Relaxed structures: amorphous In65Sn15Al13Ga7 oxide

A learned potential made each cell by melting and quenching, and DFT then relaxed it at 0 K.

A cell of the glass, with its volume free (Al5Ga3In26O63Sn6), relaxed in r2SCAN+rVV10:
103
Lattice="10.975 0 0 0 10.975 0 0 0 10.975" pbc="T T T"
O 1.942 5.832 0.062
O 7.209 7.981 0.097
O 6.388 2.828 0.184
Sn 0.191 10.145 0.161
O 4.205 4.919 0.364
O 5.648 10.071 0.451
O 9.275 9.716 0.617
O 2.14 10.535 0.634
In 0.254 2.539 0.718
O 2.289 2.899 0.737
O 0.771 8.185 0.752
Al 7.666 1.987 1.041
O 4.481 1.16 1.155
Al 3.686 6.416 1.242
O 9.514 6.513 1.172
In 5.98 4.547 1.315
O 9.322 2.366 1.535
O 0.294 0.523 1.796
O 0.086 4.328 1.801
In 0.629 6.329 1.991
In 8.448 8.19 1.992
Ga 3.464 2.367 2.064
O 7.375 0.659 2.192
O 5.257 6.289 2.28
In 9.112 4.556 2.419
Sn 5.566 10.666 2.364
Al 1.972 10.796 2.446
O 7.285 3.476 2.535
O 2.622 6.738 2.647
O 3.681 9.943 2.777
In 9.422 0.508 2.88
O 4.468 3.641 2.924
O 6.556 8.933 2.975
O 7.937 6.308 3.244
O 2.385 1.406 3.354
O 9.283 9.49 3.401
O 1.295 9.658 3.594
O 5.226 0.931 3.909
Sn 6.256 7.202 3.902
O 10.774 6.675 3.975
In 2.969 8.41 4.105
In 6.169 2.749 4.161
O 1.676 4.557 4.231
O 9.445 4.025 4.436
In 3.752 5.075 4.376
O 10.352 1.425 4.557
In 10.712 8.725 4.632
In 1.084 2.67 4.746
O 4.497 7.087 4.774
In 3.61 0.617 5.14
In 8.991 5.845 5.348
O 7.548 1.742 5.398
Ga 1.129 6.021 5.415
O 5.178 3.967 5.541
O 1.469 7.923 5.643
O 7.336 7.046 5.661
Sn 9.253 2.594 5.874
O 3.469 9.658 5.88
O 2.591 2.179 6.211
O 2.823 5.635 6.243
O 9.574 8.675 6.393
O 10.706 5.817 6.555
O 6.788 9.655 6.645
O 4.871 0.947 6.769
O 0.068 2.852 6.783
O 8.542 4.212 6.956
Ga 7.818 8.16 7.137
In 6.907 0.792 7.184
O 0.841 10.913 7.159
In 4.395 3.049 7.261
In 1.942 9.139 7.375
In 4.913 9.66 7.507
Al 3.535 6.344 7.666
O 8.988 1.061 7.761
In 10.011 10.097 7.83
O 4.831 7.525 7.997
In 1.5 1.709 8.093
In 10.546 4.513 8.136
O 6.229 2.671 8.315
O 2.152 7.232 8.341
O 7.518 6.607 8.366
O 3.976 4.883 8.573
In 7.39 4.308 8.744
O 8.535 9.012 8.816
O 3.282 10.005 8.789
O 6.051 10.861 8.993
O 3.457 2.284 9.146
O 1.127 3.549 9.215
O 0.442 9.184 9.299
Al 9.271 1.701 9.423
O 10.467 6.233 9.363
O 9.242 3.443 9.489
In 5.732 6.938 9.822
O 10.884 1.045 9.954
Sn 1.044 7.278 9.961
In 5.253 1.509 10.069
Sn 2.829 4.108 10.136
In 8.708 6.872 10.158
In 7.492 9.992 10.372
O 8.082 1.042 10.491
O 6.987 5.368 10.541
In 3.747 9.637 10.775
O 4.055 7.61 10.953

A cell of the glass, with its volume free (Al5Ga3In26O63Sn6), relaxed in r2SCAN+rVV10:
103
Lattice="10.9437 0 0 0 10.9437 0 0 0 10.9437" pbc="T T T"
Sn 9.699 3.86 0.024
In 2.367 9.72 0.03
O 6.644 0.664 0.223
In 4.524 1.26 0.314
O 9.345 5.966 0.357
O 8.816 9.751 0.57
O 3.129 3.02 0.727
O 0.608 3.99 0.788
O 3.555 8.092 0.855
Sn 4.617 4.382 0.951
In 10.333 0.244 1.098
O 3.287 0.002 1.544
In 7.562 5.747 1.481
O 8.466 3.739 1.623
O 0.738 7.258 1.627
O 6.548 7.643 1.641
O 5.485 2.665 1.839
O 3.021 5.255 1.903
In 7.382 1.66 1.977
O 0.727 9.83 2.038
In 7.687 9.284 2.281
In 1.86 3.624 2.516
O 5.669 5.173 2.527
In 2.818 7.207 2.568
O 9.186 0.856 2.66
O 6.416 10.819 2.842
O 1.288 1.701 3.019
Al 0.18 8.289 3.017
Sn 2.123 10.759 3.137
O 9.501 8.991 3.287
O 8.05 5.947 3.561
In 5.918 6.862 3.746
In 5.655 3.603 3.917
In 9.206 4.221 3.869
O 1.807 8.653 3.911
O 7.587 2.886 3.955
O 0.367 3.932 4.09
O 10.649 6.918 4.13
O 4.272 8.109 4.139
O 7.101 8.453 4.319
O 3.692 0.176 4.374
O 3.575 3.402 4.45
In 5.516 9.975 4.518
In 9.519 10.701 4.528
O 2.49 6.206 4.556
Ga 0.441 2.072 4.72
O 0.671 10.91 4.745
In 8.839 7.396 5.054
O 9.586 1.946 5.199
O 5.563 5.387 5.257
O 7.609 0.084 5.394
Ga 3.874 1.697 5.404
Al 7.62 1.847 5.427
O 5.718 1.973 5.398
Al 2.737 7.94 5.427
In 0.581 5.742 5.557
Sn 3.652 5 5.8
O 1.961 1.789 5.861
O 9.487 5.116 5.898
O 9.615 9.174 6.111
Ga 1.752 10.824 6.267
O 2.954 9.459 6.408
O 5.662 9.262 6.538
O 3.706 6.843 6.674
O 1.906 4.736 6.832
O 1.179 7.475 6.784
O 7.778 7.465 7.019
In 7.738 9.723 7.048
O 7.61 2.546 7.055
In 5.677 7.223 7.18
O 3.924 1.134 7.274
In 9.31 3.637 7.348
O 4.31 3.864 7.448
O 0.011 2.514 7.528
In 2.236 2.849 7.674
O 0.888 10.658 7.824
In 5.794 1.974 7.893
In 10.814 8.861 7.893
In 4.324 10.016 8.031
O 6.25 5.605 8.344
O 6.429 10.928 8.419
In 2.448 6.786 8.5
O 9.117 10.39 8.63
O 4.303 7.936 8.893
Al 5.049 4.507 9.031
In 8.083 6.496 8.982
In 10.927 1.152 9.078
O 9.876 7.489 9.141
O 8.928 4.492 9.197
O 1.698 2.606 9.562
O 5.383 2.901 9.737
O 1.125 5.533 9.722
O 1.386 8.263 9.701
O 6.984 8.353 9.708
O 3.578 4.988 9.938
O 3.878 10.721 9.899
Sn 7.63 10.31 10
Al 1.993 4.063 10.493
O 9.603 1.887 10.618
O 0.726 10.924 10.566
Sn 0.112 6.972 10.703
In 5.285 7.65 10.773
O 5.97 5.51 10.885

A cell of the glass, with its volume free (Al5Ga2In25O60Sn6), relaxed in r2SCAN+rVV10:
98
Lattice="10.7646 0 0 0 10.7646 0 0 0 10.7646" pbc="T T T"
O 1.688 4.942 0.286
O 8.624 6.887 0.435
O 5.079 7.008 0.358
O 7.891 0.133 0.524
O 4.331 4.319 0.497
In 10.67 6.157 0.675
O 10.279 9.854 0.68
In 1.844 1.18 1.036
In 5.885 3.12 1.135
O 8.537 2.776 1.273
In 6.802 6.561 1.278
In 3.19 7.542 1.337
In 5.842 10.168 1.319
Sn 9.491 0.936 1.407
O 1.052 7.698 1.643
Ga 2.955 4.235 1.725
O 6.905 8.54 2.059
O 4.054 9.275 2.091
O 5.935 1.266 2.296
O 1.78 2.957 2.29
O 6.939 4.787 2.305
O 0.519 0.7 2.535
O 10.188 5.297 2.54
Sn 10.702 9.147 2.512
O 3.109 5.863 2.627
O 4.572 3.51 3.037
O 9.068 10.503 3.075
In 8.794 3.82 3.168
O 9.418 7.88 3.461
O 2.945 1.058 3.602
Al 1.325 2.016 3.791
Sn 4.842 1.678 3.894
O 1.267 9.246 3.945
Al 10.019 6.317 3.956
In 7.451 8.636 3.977
In 3.309 9.703 3.965
O 10.289 2.633 4.063
In 5.929 4.764 4.198
O 7.233 3.061 4.396
In 2.508 5.609 4.562
O 6.366 6.86 4.659
O 5.143 10.501 4.652
O 8.772 5.416 4.809
In 9.669 0.276 5.027
O 0.661 6.527 5.005
O 3.234 7.625 5.088
O 1.963 3.592 5.189
O 7.748 10.041 5.429
O 0.902 1.133 5.456
O 4.322 5.112 5.623
O 5.093 2.381 5.723
Sn 1.285 8.378 5.789
In 0.01 3.12 6.104
O 10.234 9.245 6.075
O 2.662 9.932 6.076
In 4.97 7.052 6.221
In 7.144 2.323 6.378
Al 8.506 5.424 6.54
O 9.128 1.633 6.571
In 3.514 3.402 6.739
In 4.833 10.414 6.726
Al 1.8 0.515 6.855
In 8.262 8.849 7.022
O 7.141 4.402 7.064
O 9.976 4.678 7.129
O 5.997 8.605 7.18
O 3.236 1.39 7.368
O 8.725 6.913 7.44
O 1.578 7.605 7.565
O 6.298 0.858 7.659
O 0.693 2.383 7.979
In 0.11 6.251 8.129
O 0.91 10.506 8.169
O 1.847 4.801 8.335
O 5.12 6.248 8.326
O 4.548 3.669 8.521
O 3.934 9.782 8.539
In 10.035 0.966 8.564
Ga 6.111 4.629 8.601
O 8.667 10.057 8.723
O 8.328 2.097 9.242
In 4.982 8.14 9.291
In 1.633 8.942 9.348
In 3.688 0.952 9.388
Sn 7.045 0.505 9.461
In 3.462 5.343 9.624
Sn 0.983 3.468 9.681
O 10.677 7.616 9.726
O 9.99 4.483 10.017
O 2.938 7.429 9.981
O 6.47 9.341 10.092
O 7 4.287 10.21
O 2.59 2.449 10.299
Al 8.574 3.47 10.343
In 8.776 8.77 10.448
O 5.46 1.262 10.486
O 10.707 1.727 10.629
O 2.54 10.386 10.696

A cell of the glass, with its volume free (Al5Ga3In26O63Sn6), relaxed in r2SCAN+rVV10:
103
Lattice="11.0171 0 0 0 11.0171 0 0 0 11.0171" pbc="T T T"
O 7.915 9.917 0.034
O 4.932 9.836 0.255
O 10.141 1.514 0.432
O 10.413 4.896 0.391
O 3.886 6.649 0.559
In 1.532 9.216 0.56
O 6.011 5.009 0.704
Sn 1.306 4.26 0.788
O 7.749 2.623 1.104
O 3.24 4.125 1.143
In 9.573 8.92 1.078
Sn 7.608 0.525 1.2
Ga 4.524 8.318 1.17
O 6.217 7.729 1.414
Al 4.516 5.291 1.633
O 3.741 0.915 1.705
O 0.351 7.9 1.818
O 1.18 2.582 1.937
O 8.669 7.191 1.864
O 1.099 10.749 1.858
O 2.994 8.763 2.088
O 9.208 10.75 2.214
Sn 10.82 1.107 2.425
O 0.973 5.34 2.495
In 3.279 2.637 2.723
In 10.009 5.886 2.806
O 6.567 0.974 2.909
O 5.107 3.87 2.855
In 7.236 3.031 3.149
In 1.971 7.074 3.134
O 4.051 6.279 3.152
In 7.205 7.959 3.183
O 8.41 4.717 3.335
In 2.495 10.373 3.392
O 9.561 2.264 3.474
O 5.505 9.395 3.661
Al 5.483 0.125 4.04
O 0.92 0.585 4.308
O 3.807 0.75 4.267
Ga 5.282 4.925 4.41
O 6.494 6.43 4.428
O 2.759 3.426 4.635
O 8.293 8.998 4.575
O 2.637 8.581 4.696
In 4.584 7.786 4.752
O 9.367 6.441 4.889
O 6.657 3.818 5.027
Al 7.97 5.214 5.086
O 1.543 6.143 5.078
Ga 9.797 2.361 5.269
Al 2.608 4.869 5.636
Al 9.419 8.038 5.558
O 10.991 8.809 5.583
O 6.092 0.344 5.682
In 2.434 1.608 5.727
O 4.245 5.633 5.814
O 9.113 0.739 5.961
O 9.059 3.844 6.075
In 0.027 10.814 6.138
In 7.171 9.654 6.223
O 0.388 2.222 6.311
In 1.513 7.683 6.461
O 5.566 8.366 6.488
O 2.024 10.731 6.842
O 7.296 5.645 6.888
O 8.73 8.498 7.133
O 3.767 2.245 7.183
O 2.02 4.55 7.273
In 5.497 1.203 7.475
In 5.524 6.565 7.518
O 3.263 7.617 7.75
In 0.244 3.634 7.824
Sn 8.214 4.246 7.923
In 8.614 1.087 7.962
O 7.213 10.644 8.131
O 6.965 2.568 8.172
O 10.009 5.218 8.199
O 10.425 0.004 8.28
O 0.489 7.814 8.347
In 2.898 9.75 8.425
In 3.166 3.533 8.714
O 9.542 2.706 8.841
In 9.828 9.013 8.8
O 4.66 10.805 8.821
O 4.459 5.233 8.883
O 6.021 7.523 9.428
O 1.24 2.912 9.66
In 10.767 6.335 9.733
Sn 3.299 6.682 9.657
In 6.308 9.588 9.708
O 7.774 4.593 9.894
In 0.433 0.861 9.983
O 2.312 0.051 10.135
O 4.31 2.521 10.051
O 2.762 8.516 10.12
O 1.674 5.584 10.163
O 9.104 7.513 10.216
In 6.164 3.271 10.589
O 10.793 9.758 10.56
Sn 4.171 0.642 10.823
O 6.255 1.068 10.786
In 9.27 3.308 10.882
In 7.248 6.563 10.974

A cell of the glass, with its volume free (Al5Ga3In26O63Sn6), relaxed in r2SCAN+rVV10:
103
Lattice="11.0618 0 0 0 11.0618 0 0 0 11.0618" pbc="T T T"
O 4.687 5.226 0.173
In 9.987 2.099 0.26
In 8.227 9.258 0.251
Ga 4.683 1.616 0.622
In 5.96 6.898 0.594
O 1.337 8.608 0.592
In 3.09 9.827 0.617
O 6.006 2.985 0.971
O 0.766 3.235 0.999
O 8.819 3.718 1.03
O 5.015 10.959 1.065
Al 1.25 4.92 1.189
O 0.063 0.687 1.325
O 4.243 8.138 1.272
O 8.534 0.946 1.382
O 11.045 6.177 1.445
O 7.922 7.096 1.458
Sn 1.8 1.643 1.73
O 9.774 9.285 1.801
In 9.156 5.51 1.894
O 7.193 9.597 2.038
O 3.713 2.337 2.135
In 4.574 4.337 2.127
O 2.592 5.019 2.284
In 7.529 2.527 2.374
O 2.559 10.84 2.391
In 0.526 8.24 2.469
Al 5.845 10.521 2.562
Sn 9.827 0.054 2.72
O 5.379 6.229 2.82
Sn 4.076 7.767 3.218
In 8.319 8.349 3.266
O 6.34 0.933 3.482
O 6.146 3.666 3.559
O 2.137 7.45 3.627
O 1.284 1.725 3.695
O 5.111 9.42 3.756
O 0.511 10.124 3.823
O 9.158 1.842 3.894
O 10.183 7.502 3.906
Al 1.995 0.092 4.041
O 8.628 5.269 3.951
In 4.631 2.07 4.246
O 0.152 4.663 4.212
In 2.136 5.309 4.27
O 8.916 10.206 4.363
In 6.606 5.527 4.491
O 3.533 3.805 4.662
Al 10.086 5.942 4.749
O 7.199 7.59 4.826
In 10.917 2.639 4.9
O 3.423 0.44 4.97
O 4.306 7.438 5.227
In 7.82 0.749 5.268
Sn 5.815 8.739 5.725
In 10.657 9.784 5.696
O 10.963 0.793 6.048
O 6.353 10.622 6.063
O 5.235 2.275 6.314
O 5.652 5.39 6.266
O 2.39 5.628 6.302
O 10.524 6.368 6.378
O 1.418 9.207 6.582
In 4.066 4.039 6.694
In 4.465 0.42 6.847
In 2.79 7.64 6.758
O 10.862 3.329 6.873
O 4.22 9.309 7.071
O 8.535 1.301 7.173
O 9.46 9.21 7.29
In 0.707 5.112 7.617
O 8.108 5.526 7.581
O 6.645 8.084 7.574
Ga 10.382 1.645 7.669
O 2.669 0.972 7.796
In 9.286 7.213 7.844
Sn 6.24 6.076 8.071
In 1.848 10.241 8.323
O 2.398 3.984 8.352
O 1.722 6.982 8.529
O 4.97 4.549 8.598
O 4.545 7.125 8.71
O 5.52 11.054 8.74
O 11.045 0.038 8.753
In 7.239 1.055 8.772
Sn 5.204 9.071 8.926
Al 9.722 9.954 8.88
O 10.336 5.762 9.176
O 10.104 2.62 9.349
In 8.773 4.353 9.28
In 2.625 2.241 9.378
O 7.281 2.938 9.494
In 3.318 5.658 9.539
O 3.302 9.507 9.635
O 9.811 8.421 9.81
O 8.449 10.737 9.787
O 7.01 5.574 10.042
O 4.545 2.455 10.063
Ga 5.83 3.888 10.253
In 0.505 7.202 10.333
O 6.437 8.525 10.413
O 1.718 5.507 10.719
O 2.542 0.987 11.022

A cell of the glass, with its volume free (Al6Ga3In25O61Sn5), relaxed in r2SCAN+rVV10:
100
Lattice="10.9052 0 0 0 10.9052 0 0 0 10.9052" pbc="T T T"
O 0.503 7.597 0.02
Sn 10.465 3.473 0.061
O 1.576 4.152 0.065
O 9.308 1.814 0.22
O 3.154 6.999 0.258
O 6.718 6.937 0.4
O 3.839 9.999 0.551
O 8.475 4.238 0.688
In 7.293 2.478 0.879
Sn 3.59 3.333 0.934
O 0.952 10.551 0.907
O 9.013 9.178 1.096
In 9.611 0.162 1.329
O 2.24 1.973 1.462
In 10.422 7.773 1.797
O 6.167 8.949 1.902
O 5.372 2.861 2.007
Al 3.298 6.531 2.028
O 8.826 6.547 1.972
O 7.589 0.868 2.119
O 10.712 3.605 2.077
Al 4.507 9.487 2.065
O 5.004 6.226 2.425
O 3.195 4.575 2.5
Sn 6.844 7.02 2.468
O 1.538 6.508 2.606
O 3.431 8.259 2.742
In 1.764 0.522 2.803
In 8.996 4.568 2.833
O 4.232 0.037 3.078
O 10.458 0.286 3.232
In 1.221 4.455 3.406
In 6.107 1.015 3.478
O 7.13 5.162 3.46
In 5.207 4.396 3.608
O 10.627 8.212 3.906
O 1.144 2.222 4.135
O 8.746 2.83 4.127
In 1.854 7.965 4.101
O 7.531 7.755 4.22
Ga 10.245 1.842 4.287
O 10.349 5.293 4.319
O 1.895 10.078 4.422
O 6.006 2.551 4.897
O 6.102 10.319 4.986
In 9.28 6.863 5.097
In 10.54 9.943 5.076
In 3.944 10.465 5.14
O 2.147 4.368 5.279
O 4.877 5.44 5.428
Al 7.064 8.932 5.447
O 3.722 1.529 5.589
O 9.872 0.81 5.81
O 2.317 7.14 5.914
In 7.88 3.161 5.963
In 1.936 2.454 6.14
O 8.743 9.015 6.06
O 8.386 5.23 6.421
Al 4.996 2.369 6.488
Sn 3.207 5.377 6.581
O 6.172 7.966 6.628
O 10.825 3.089 6.761
O 0.627 9.15 6.787
In 6.38 5.813 6.932
O 3.547 9.578 6.948
O 6.174 3.616 7.144
O 10.361 6.954 7.055
O 1.378 0.745 7.243
Al 1.192 7.437 7.268
O 3.645 3.478 7.37
In 10.364 4.909 7.498
Ga 4.663 8.296 7.648
O 8.447 2.023 7.696
Al 1.947 9.991 7.738
O 5.461 1.164 7.844
Sn 10.373 1.327 7.783
O 1.54 5.677 7.945
O 4.259 6.476 7.952
In 9.53 8.791 8.022
Ga 7.141 1.297 8.743
O 1.893 8.265 8.676
O 9.876 10.618 8.828
In 5.089 3.565 9.027
O 6.504 5.528 9.014
O 2.561 10.604 9.305
O 0.351 2.294 9.423
O 8.392 7.825 9.391
O 5.158 8.702 9.377
O 10.107 5.035 9.605
In 4.668 10.899 9.691
O 6.724 2.688 9.877
O 6.794 10.862 9.998
In 1.529 5.983 10.064
In 4.996 6.644 10.123
O 3.869 2.023 10.216
In 8.202 5.866 10.226
In 1.799 1.238 10.439
O 4.34 4.687 10.577
In 2.113 8.977 10.742
In 7.284 8.997 10.81
